Relaxed structures: Pnma SrNbO3(100) on R-3m RbLaSe2(10-14)

3 cells of SrNbO3(100) on 3 of RbLaSe2(10-14), with [01-1] along [20-2-1]; the film is strained by −4.3% and −4.6% in the plane and +4.3% along its normal. The learned potential PET-MAD placed the film on the substrate, for up to three pairs of terminations. DFT then relaxed up to 6 Å on each side of the interface, with the rest of the substrate held and the rest of the film rigid, and the same atoms of each slab alone.

The interface (18 La, 30 Nb, 90 O, 18 Rb, 36 Se and 30 Sr atoms), relaxed in r2SCAN+rVV10:
222
Lattice="0 9.4079 0 -13.3284 0 0 0 0 48" pbc="T T F"
Se -8.885 1.649 6.822
Se -4.442 1.649 6.822
Se 0 1.649 6.822
Rb -11.104 8.343 6.901
Rb -6.662 8.343 6.901
Rb -2.219 8.343 6.901
La -11.109 3.541 7.202
La -6.666 3.541 7.202
La -2.223 3.541 7.202
Se -8.89 5.635 7.209
Se -4.447 5.635 7.209
Se -0.004 5.635 7.209
Se -11.109 3.689 10.106
Se -6.666 3.689 10.106
Se -2.224 3.689 10.106
Rb -8.887 1.017 10.207
Rb -4.444 1.017 10.207
Rb -0.001 1.017 10.207
La -8.889 5.773 10.198
La -4.446 5.773 10.198
La -0.003 5.773 10.198
Se -11.114 7.802 10.395
Se -6.671 7.802 10.395
Se -2.228 7.802 10.395
Se -8.886 5.765 13.237
Se -4.443 5.765 13.237
Se 0 5.765 13.237
Rb -11.107 3.114 13.432
Rb -6.664 3.114 13.432
Rb -2.221 3.114 13.432
La -11.107 7.818 13.432
La -6.664 7.818 13.432
La -2.221 7.818 13.432
Se -8.886 0.463 13.627
Se -4.443 0.463 13.627
Se 0 0.463 13.627
Se -11.107 7.863 16.463
Se -6.664 7.863 16.463
Se -2.221 7.863 16.463
La -8.886 0.508 16.657
La -4.443 0.508 16.657
La 0 0.508 16.657
Rb -8.886 5.212 16.657
Rb -4.443 5.212 16.657
Rb 0 5.212 16.657
Se -11.107 2.561 16.852
Se -6.664 2.561 16.852
Se -2.221 2.561 16.852
Se -13.315 0.522 19.719
Rb -11.095 7.321 19.742
Se -8.88 0.533 19.764
Se -4.445 0.512 19.779
La -2.223 2.545 19.832
Rb -6.675 7.331 19.847
La -11.102 2.549 19.867
La -6.649 2.561 19.869
Se -8.891 4.662 19.935
Se -4.416 4.683 19.933
Rb -2.208 7.342 19.876
Se 0.001 4.661 20.029
La -8.922 4.775 22.779
La -4.363 4.834 22.772
Se -2.215 2.663 22.944
La -13.321 4.783 22.895
Rb -13.299 0.033 23
Se -11.1 6.826 23.044
Se -6.61 2.828 23.052
Rb -8.761 0.159 23.201
Se -11.122 2.758 23.198
Rb -4.575 0.014 23.323
Se -6.678 6.678 23.346
Se -2.186 6.745 23.56
Sr -6.537 4.619 25.816
Sr -2.092 1.708 25.862
Sr -10.948 7.714 25.89
Sr -2.2 6.378 26.767
Sr -11.044 3.14 26.928
O -10.965 0.62 26.974
O -4.151 0.814 26.971
O -8.617 3.902 26.968
O -2.002 3.892 27.032
O -13.095 6.983 27.014
O -0.019 2.06 27.089
O -4.478 5.112 27.051
O -10.724 5.674 27.133
O -6.577 6.838 27.081
O -8.864 8.317 27.125
O -1.792 8.908 27.058
O -6.282 2.515 27.2
Sr -6.446 9.32 27.697
Nb -5.354 6.206 28.34
O -3.974 7.593 28.258
Nb -9.839 9.392 28.344
Nb -3.13 9.36 28.318
Nb -7.649 3.081 28.362
Nb -0.91 3.165 28.387
Nb -12.09 6.184 28.385
O -8.401 1.286 28.495
Sr -4.278 3.095 28.486
O -12.695 4.341 28.49
Sr -8.717 6.226 28.466
Sr -13.148 9.4 28.452
O -2.227 1.692 28.694
O -11.125 7.91 28.685
O -6.678 4.76 28.769
O -4.55 0.529 29.749
O -10.844 0.993 29.815
O -8.961 3.685 29.816
O -1.903 4.164 29.846
O -0.045 6.795 29.836
O -6.352 7.356 29.783
O -4.432 5.401 30.032
O -8.887 8.495 30.036
O -2.064 8.76 30.018
O -0.013 2.222 30.054
O -6.522 2.471 30.075
O -10.92 5.661 30.083
Sr -4.246 7.784 31.145
Sr -8.708 1.508 31.163
O -4.019 2.909 31.215
Sr -13.121 4.641 31.203
O -8.43 6.034 31.244
O -12.912 9.185 31.25
Nb -12.002 1.511 31.316
Nb -5.359 1.478 31.311
Nb -9.796 4.622 31.316
Nb -3.104 4.654 31.32
Nb -7.549 7.784 31.31
Nb -0.916 7.75 31.315
Sr -1.98 1.482 31.395
Sr -6.415 4.6 31.401
Sr -10.873 7.768 31.396
O -6.698 0.096 31.538
O -11.127 3.229 31.533
O -2.255 6.375 31.544
O -4.25 0.486 32.685
O -10.689 0.805 32.687
O -8.692 3.622 32.685
O -1.803 3.941 32.687
O -13.135 6.758 32.685
O -6.246 7.077 32.687
O -13.137 2.05 32.905
O -6.243 2.374 32.907
O -4.252 5.186 32.905
O -10.685 5.51 32.907
O -8.695 8.322 32.905
O -1.8 8.646 32.907
Sr -10.862 3.043 34.138
Sr -1.977 6.179 34.138
Sr -6.419 9.315 34.138
O -2.241 1.66 34.222
O -6.684 4.796 34.222
O -11.127 7.932 34.222
O -8.448 1.337 34.325
Nb -7.565 3.068 34.276
Nb -0.901 3.067 34.276
O -12.891 4.473 34.325
Nb -12.008 6.204 34.276
Nb -5.344 6.203 34.276
O -4.006 7.609 34.325
Nb -9.786 9.339 34.276
Nb -3.122 9.34 34.276
Sr -4.268 3.092 34.417
Sr -8.71 6.228 34.417
Sr -13.153 9.364 34.417
O -4.402 0.623 35.694
O -8.845 3.759 35.694
O -13.287 6.895 35.694
O -10.822 0.875 35.773
O -13.226 2.165 35.777
O -6.422 2.461 35.829
O -1.936 4.011 35.773
O -4.34 5.301 35.777
O -10.865 5.597 35.829
O -6.379 7.147 35.773
O -8.783 8.437 35.777
O -1.979 8.733 35.829
Sr -8.733 1.532 37.122
Sr -1.998 1.494 37.072
Sr -6.441 4.63 37.072
Sr -13.176 4.668 37.122
Sr -10.883 7.766 37.072
Sr -4.291 7.804 37.122
O -4.045 2.953 37.169
O -8.488 6.089 37.169
O -12.931 9.225 37.169
O -6.658 0.099 37.33
Nb -12.047 1.539 37.283
Nb -5.351 1.523 37.256
O -11.101 3.235 37.33
Nb -9.794 4.659 37.256
Nb -3.162 4.675 37.283
O -2.215 6.371 37.33
Nb -7.604 7.811 37.283
Nb -0.908 7.795 37.256
O -0.054 2.287 38.563
O -4.496 5.423 38.563
O -8.939 8.559 38.563
O -4.258 0.534 38.679
O -8.701 3.67 38.679
O -13.144 6.806 38.679
O -6.321 2.395 38.81
O -10.763 5.531 38.81
O -1.878 8.667 38.81
O -10.807 1.034 38.892
O -1.921 4.17 38.892
O -6.364 7.306 38.892
Nb -2.839 0.486 39.975
Nb -7.282 3.623 39.975
Nb -11.725 6.758 39.975
Sr -6.575 0.108 40.087
Nb -1.237 2.773 40.09
Sr -11.018 3.244 40.087
Nb -5.68 5.909 40.09
Sr -2.132 6.38 40.087
Nb -10.123 9.045 40.09
O -2.599 1.95 41.152
O -13.139 3.096 41.185
O -7.042 5.086 41.152
O -4.254 6.232 41.185
O -11.485 8.222 41.152
O -8.696 9.368 41.185

The strained slab of Pnma SrNbO3(100) alone (30 Nb, 90 O and 30 Sr atoms), relaxed in r2SCAN+rVV10:
150
Lattice="0 9.4079 0 -13.3284 0 0 0 0 28.8" pbc="T T F"
Sr -2.01 1.501 6.664
Sr -6.453 4.638 6.664
Sr -10.896 7.773 6.664
O -10.992 0.534 7.868
O -4.093 0.864 7.87
O -2.107 3.67 7.868
O -8.535 4 7.87
O -6.55 6.806 7.868
O -12.978 7.136 7.87
O -13.322 1.995 8.02
O -6.249 2.57 8.025
O -4.437 5.131 8.02
O -10.692 5.706 8.025
O -8.88 8.267 8.02
O -1.806 8.842 8.025
Sr -10.895 3.063 8.469
Sr -2.009 6.199 8.469
Sr -6.452 9.335 8.469
O -8.449 1.34 9.232
Nb -7.596 3.1 9.236
Nb -0.94 3.088 9.236
O -12.892 4.476 9.232
Nb -12.039 6.236 9.236
Nb -5.383 6.224 9.236
O -4.006 7.612 9.232
Nb -9.826 9.36 9.236
Nb -3.153 9.372 9.236
Sr -4.246 3.08 9.342
Sr -8.688 6.216 9.342
Sr -13.131 9.352 9.342
O -2.234 1.657 9.709
O -6.677 4.793 9.709
O -11.12 7.929 9.709
O -4.613 0.539 10.612
O -10.854 1.133 10.61
O -9.056 3.675 10.612
O -1.968 4.269 10.61
O -0.171 6.811 10.612
O -6.411 7.405 10.61
O -0.009 2.317 10.935
O -6.566 2.479 10.944
O -4.452 5.453 10.935
O -11.008 5.615 10.944
O -8.895 8.589 10.935
O -2.123 8.751 10.944
Sr -8.71 1.522 12.028
Sr -13.153 4.658 12.028
Sr -4.267 7.794 12.028
O -4.022 2.918 12.06
O -8.465 6.054 12.06
O -12.907 9.19 12.06
Nb -12 1.528 12.181
Nb -5.367 1.484 12.182
Nb -9.81 4.62 12.182
Nb -3.114 4.664 12.181
Nb -7.557 7.8 12.181
Nb -0.924 7.755 12.182
Sr -1.978 1.479 12.296
Sr -6.42 4.615 12.296
Sr -10.863 7.751 12.296
O -6.702 0.107 12.429
O -11.145 3.243 12.429
O -2.259 6.379 12.429
O -4.25 0.488 13.548
O -8.693 3.624 13.548
O -13.136 6.761 13.548
O -10.69 0.808 13.55
O -1.804 3.944 13.55
O -6.247 7.08 13.55
O -13.138 2.053 13.769
O -6.243 2.377 13.77
O -4.253 5.189 13.769
O -10.686 5.513 13.77
O -8.695 8.325 13.769
O -1.801 8.649 13.77
Sr -10.863 3.046 15.002
Sr -1.977 6.182 15.002
Sr -6.42 9.318 15.002
O -2.242 1.663 15.085
Nb -7.565 3.071 15.139
Nb -0.901 3.07 15.139
O -6.685 4.799 15.085
Nb -12.008 6.207 15.139
Nb -5.344 6.206 15.139
O -11.128 7.935 15.085
Nb -9.787 9.342 15.139
Nb -3.123 9.343 15.139
O -8.449 1.34 15.189
O -12.892 4.476 15.189
O -4.006 7.612 15.189
Sr -4.268 3.095 15.28
Sr -8.711 6.231 15.28
Sr -13.154 9.367 15.28
O -4.403 0.626 16.557
O -10.822 0.878 16.637
O -13.226 2.168 16.641
O -8.845 3.762 16.557
O -1.937 4.014 16.637
O -4.341 5.304 16.641
O -13.288 6.898 16.557
O -6.38 7.15 16.637
O -8.784 8.44 16.641
O -6.423 2.464 16.692
O -10.866 5.6 16.692
O -1.98 8.736 16.692
Sr -1.998 1.497 17.935
Sr -6.441 4.633 17.935
Sr -10.884 7.769 17.935
Sr -8.734 1.535 17.986
O -4.046 2.956 18.032
Sr -13.177 4.671 17.986
O -8.489 6.092 18.032
Sr -4.291 7.807 17.986
O -12.932 9.228 18.032
Nb -12.048 1.542 18.147
Nb -5.352 1.526 18.12
Nb -9.794 4.662 18.12
Nb -3.162 4.678 18.147
Nb -7.605 7.814 18.147
Nb -0.909 7.798 18.12
O -6.659 0.102 18.194
O -11.102 3.238 18.194
O -2.216 6.374 18.194
O -0.054 2.29 19.427
O -4.497 5.426 19.427
O -8.94 8.562 19.427
O -4.259 0.537 19.543
O -8.702 3.673 19.543
O -13.145 6.809 19.543
O -6.321 2.398 19.674
O -10.764 5.534 19.674
O -1.878 8.67 19.674
O -10.808 1.037 19.755
O -1.922 4.173 19.755
O -6.365 7.309 19.755
Nb -2.84 0.489 20.838
Nb -7.283 3.625 20.838
Nb -11.726 6.761 20.838
Sr -6.576 0.111 20.951
Nb -1.238 2.776 20.953
Sr -11.019 3.247 20.951
Nb -5.681 5.912 20.953
Sr -2.133 6.382 20.951
Nb -10.123 9.048 20.953
O -2.6 1.953 22.016
O -13.14 3.099 22.049
O -7.043 5.089 22.016
O -4.254 6.235 22.049
O -11.486 8.225 22.016
O -8.697 9.371 22.049
